Relaxed structures from a DFT study of Al on Zn's site next to N on O's site in ZnO (P63mc)

They can include metastable forms, forms that only their symmetry keeps from distorting, and reference structures, such as a clean host or a free molecule. Many lattices were held, and may come from another functional. Learned potentials proposed many of the starting structures, and made any amorphous part.

A supercell with the defect (1 Al, 1 N, 35 O and 35 Zn atoms), relaxed in r2SCAN:
72
Lattice="1.6177 -8.4059 -5.2115 -1.6177 8.4059 -5.2115 9.7063 0 -5.2115" pbc="T T T"
O 8.095 -0.921 -13.633
Zn 9.729 -1.859 -13.021
Zn 8.114 0.944 -13.022
O 4.87 0.919 -11.053
O 8.1 -4.674 -11.034
O 9.709 -1.894 -11.046
O 6.496 -1.829 -11.045
O 8.201 1.04 -10.983
O 6.461 3.733 -11.049
O 8.088 6.519 -11.046
Zn 3.226 1.859 -10.453
Zn 6.486 -3.716 -10.425
Zn 9.723 -3.746 -10.408
Zn 4.841 -0.95 -10.417
Zn 1.62 -0.919 -10.444
Zn 8.126 -0.922 -10.428
Zn 6.451 1.875 -10.411
Zn 4.842 4.68 -10.419
Zn 8.067 4.668 -10.413
O 3.227 -3.74 -8.458
O 1.619 -0.923 -8.478
O 8.096 -0.921 -8.451
O 0 1.866 -8.475
O 3.227 1.858 -8.484
O 8.105 -6.55 -8.424
O 9.717 -3.752 -8.42
O 6.48 -3.717 -8.444
O 4.847 -0.935 -8.439
O 6.462 1.872 -8.44
O 1.607 4.65 -8.426
O 4.853 4.674 -8.441
O 8.082 4.67 -8.443
Zn 6.467 -7.477 -7.826
Zn 1.613 -4.659 -7.822
Zn 4.859 -4.654 -7.819
Zn 8.079 -4.674 -7.819
Zn 3.217 -1.864 -7.815
Zn 6.472 -1.852 -7.81
Zn 9.707 -1.873 -7.818
Zn 4.829 0.939 -7.809
Zn 8.074 0.938 -7.818
Zn 0.004 3.707 -7.811
Zn 3.241 3.71 -7.82
Zn 6.464 3.74 -7.798
Zn 1.614 6.531 -7.826
Zn 4.851 6.542 -7.815
Zn 1.619 0.934 -7.722
O 3.23 -7.473 -5.915
O 1.623 -4.688 -5.861
O 8.097 0.932 -5.855
O 4.849 -4.664 -5.839
O 3.22 -1.879 -5.836
O 6.473 -1.856 -5.83
O 4.851 0.948 -5.831
N 1.498 1.01 -5.782
O -0.033 3.587 -5.772
O 3.264 3.76 -5.845
O 1.609 6.505 -5.841
Zn 1.636 -6.552 -5.219
Zn 3.227 -3.736 -5.202
Zn 4.831 -0.925 -5.221
Zn 8.094 -0.931 -5.197
Zn 1.612 -0.848 -5.238
Zn 3.161 1.846 -5.236
Al 0.008 1.865 -5.21
Zn 6.468 1.861 -5.201
Zn 1.629 4.639 -5.221
O -0.037 1.889 -3.397
O 1.613 -0.954 -3.224
O 4.85 -0.941 -3.237
O 3.255 1.891 -3.221
Zn 1.625 0.934 -2.686

A supercell with the defect (1 Al, 1 N, 35 O and 35 Zn atoms), relaxed in HSE06:
72
Lattice="1.6177 -8.4059 -5.2115 -1.6177 8.4059 -5.2115 9.7063 0 -5.2115" pbc="T T T"
O 8.093 -0.919 -13.635
Zn 9.726 -1.857 -13.023
Zn 8.116 0.945 -13.024
O 4.872 0.921 -11.051
O 8.098 -4.673 -11.034
O 9.706 -1.894 -11.047
O 6.496 -1.83 -11.044
O 8.203 1.04 -10.981
O 6.461 3.735 -11.049
O 8.087 6.517 -11.044
Zn 3.226 1.857 -10.452
Zn 6.485 -3.716 -10.424
Zn 9.722 -3.745 -10.411
Zn 1.619 -0.921 -10.444
Zn 4.843 -0.949 -10.418
Zn 8.126 -0.923 -10.426
Zn 6.455 1.879 -10.411
Zn 4.841 4.679 -10.419
Zn 8.067 4.665 -10.413
O 3.229 -3.74 -8.454
O 1.618 -0.924 -8.475
O -0.001 1.866 -8.477
O 3.228 1.859 -8.482
O 8.107 -6.549 -8.425
O 9.718 -3.753 -8.421
O 6.48 -3.718 -8.442
O 4.848 -0.935 -8.439
O 8.095 -0.923 -8.449
O 6.463 1.873 -8.439
O 1.607 4.65 -8.426
O 4.853 4.675 -8.439
O 8.081 4.671 -8.443
Zn 6.47 -7.476 -7.826
Zn 1.613 -4.657 -7.827
Zn 4.86 -4.656 -7.817
Zn 8.082 -4.673 -7.82
Zn 3.218 -1.862 -7.816
Zn 6.471 -1.853 -7.811
Zn 9.707 -1.875 -7.818
Zn 4.829 0.938 -7.811
Zn 8.074 0.937 -7.823
Zn 0.004 3.704 -7.813
Zn 3.239 3.711 -7.82
Zn 6.463 3.741 -7.799
Zn 1.613 6.529 -7.825
Zn 4.85 6.542 -7.816
Zn 1.617 0.936 -7.723
O 3.23 -7.473 -5.914
O 1.622 -4.688 -5.863
O 8.097 0.933 -5.857
O 4.849 -4.665 -5.836
O 3.22 -1.877 -5.835
O 6.471 -1.856 -5.829
O 4.852 0.947 -5.831
N 1.498 1.01 -5.779
O -0.032 3.586 -5.771
O 3.262 3.761 -5.844
O 1.61 6.505 -5.838
Zn 1.635 -6.552 -5.223
Zn 3.226 -3.735 -5.204
Zn 1.609 -0.851 -5.236
Zn 4.831 -0.925 -5.22
Zn 8.092 -0.932 -5.2
Zn 3.164 1.848 -5.236
Al 0.012 1.863 -5.211
Zn 6.469 1.861 -5.204
Zn 1.63 4.639 -5.218
O -0.036 1.889 -3.397
O 1.612 -0.955 -3.22
O 4.848 -0.94 -3.234
O 3.256 1.89 -3.219
Zn 1.628 0.932 -2.689

A supercell with the defect (1 Al, 1 N, 35 O and 35 Zn atoms), relaxed in PBEsol:
72
Lattice="1.6177 -8.4059 -5.2115 -1.6177 8.4059 -5.2115 9.7063 0 -5.2115" pbc="T T T"
O 8.094 -0.922 -13.636
Zn 9.728 -1.857 -13.021
Zn 8.112 0.943 -13.024
O 4.869 0.919 -11.053
O 6.461 3.734 -11.05
O 8.099 -4.674 -11.035
O 9.711 -1.893 -11.048
O 6.496 -1.831 -11.046
O 8.193 1.033 -10.987
O 8.088 6.519 -11.047
Zn 3.226 1.858 -10.451
Zn 6.485 -3.715 -10.424
Zn 9.723 -3.745 -10.41
Zn 1.621 -0.922 -10.443
Zn 4.843 -0.949 -10.416
Zn 8.126 -0.926 -10.427
Zn 6.45 1.877 -10.41
Zn 4.841 4.68 -10.419
Zn 8.066 4.669 -10.412
O 3.228 -3.738 -8.456
O 1.619 -0.923 -8.478
O 8.095 -0.923 -8.451
O 0.001 1.864 -8.472
O 3.226 1.857 -8.483
O 8.104 -6.549 -8.427
O 9.717 -3.751 -8.424
O 6.479 -3.718 -8.444
O 4.848 -0.934 -8.439
O 6.462 1.872 -8.44
O 1.608 4.65 -8.428
O 4.852 4.673 -8.441
O 8.081 4.671 -8.443
Zn 6.467 -7.476 -7.826
Zn 1.614 -4.656 -7.822
Zn 4.859 -4.656 -7.817
Zn 8.081 -4.673 -7.819
Zn 3.218 -1.862 -7.813
Zn 6.472 -1.853 -7.809
Zn 9.708 -1.874 -7.818
Zn 4.829 0.939 -7.808
Zn 8.073 0.937 -7.818
Zn 0.004 3.707 -7.814
Zn 3.239 3.709 -7.819
Zn 6.463 3.741 -7.798
Zn 1.614 6.53 -7.825
Zn 4.85 6.541 -7.816
Zn 1.621 0.932 -7.721
O 3.229 -7.474 -5.91
O 1.623 -4.688 -5.86
O 8.097 0.932 -5.855
O 4.849 -4.665 -5.838
O 3.219 -1.878 -5.835
O 6.471 -1.856 -5.831
O 4.851 0.949 -5.831
N 1.508 1.005 -5.786
O -0.031 3.598 -5.777
O 3.264 3.759 -5.844
O 1.611 6.506 -5.841
Zn 1.635 -6.552 -5.218
Zn 3.228 -3.735 -5.202
Zn 4.831 -0.924 -5.221
Zn 8.093 -0.932 -5.199
Zn 1.612 -0.846 -5.237
Zn 3.161 1.846 -5.236
Al 0.009 1.864 -5.212
Zn 6.469 1.861 -5.202
Zn 1.632 4.641 -5.218
O -0.034 1.888 -3.387
O 1.613 -0.954 -3.225
O 4.849 -0.94 -3.237
O 3.254 1.89 -3.223
Zn 1.627 0.932 -2.68

A supercell with the defect (1 Al, 1 N, 35 O and 35 Zn atoms), relaxed in RPBE:
72
Lattice="1.6177 -8.4059 -5.2115 -1.6177 8.4059 -5.2115 9.7063 0 -5.2115" pbc="T T T"
O 8.096 -0.923 -13.629
Zn 9.734 -1.858 -13.021
Zn 8.116 0.942 -13.016
O 4.869 0.914 -11.054
O 8.102 -4.674 -11.029
O 9.715 -1.896 -11.046
O 6.498 -1.824 -11.045
O 8.2 1.042 -10.981
O 6.46 3.732 -11.05
O 8.088 6.519 -11.046
Zn 1.621 -0.917 -10.451
Zn 3.224 1.856 -10.462
Zn 6.489 -3.709 -10.425
Zn 9.728 -3.747 -10.403
Zn 4.838 -0.955 -10.414
Zn 8.131 -0.917 -10.433
Zn 6.449 1.873 -10.411
Zn 4.842 4.681 -10.419
Zn 8.067 4.667 -10.413
O 3.226 -3.738 -8.459
O 1.62 -0.916 -8.482
O 8.098 -0.919 -8.454
O 0.005 1.86 -8.472
O 3.221 1.853 -8.491
O 8.106 -6.553 -8.422
O 9.719 -3.755 -8.416
O 6.48 -3.713 -8.443
O 4.847 -0.935 -8.437
O 6.461 1.872 -8.438
O 1.607 4.647 -8.422
O 4.852 4.672 -8.44
O 8.081 4.671 -8.442
Zn 6.465 -7.479 -7.828
Zn 1.614 -4.66 -7.821
Zn 8.078 -4.675 -7.82
Zn 4.859 -4.648 -7.818
Zn 3.215 -1.863 -7.816
Zn 9.706 -1.874 -7.819
Zn 6.476 -1.847 -7.808
Zn 4.826 0.94 -7.81
Zn 8.076 0.94 -7.816
Zn 0.005 3.702 -7.805
Zn 3.241 3.704 -7.821
Zn 6.464 3.741 -7.794
Zn 1.614 6.529 -7.826
Zn 4.849 6.54 -7.816
Zn 1.622 0.932 -7.713
O 3.228 -7.473 -5.927
O 1.624 -4.692 -5.859
O 8.097 0.932 -5.853
O 4.848 -4.664 -5.837
O 3.214 -1.878 -5.835
O 6.472 -1.853 -5.828
N 1.496 1.014 -5.777
O 4.847 0.953 -5.83
O -0.035 3.588 -5.771
O 3.269 3.76 -5.845
O 1.608 6.5 -5.841
Zn 1.639 -6.556 -5.217
Zn 3.226 -3.736 -5.198
Zn 4.828 -0.924 -5.226
Zn 8.096 -0.932 -5.193
Zn 1.612 -0.841 -5.24
Zn 3.158 1.848 -5.237
Al 0.007 1.866 -5.21
Zn 6.469 1.859 -5.198
Zn 1.627 4.632 -5.224
O -0.039 1.89 -3.397
O 1.613 -0.957 -3.227
O 4.849 -0.942 -3.241
O 3.257 1.896 -3.224
Zn 1.623 0.937 -2.7
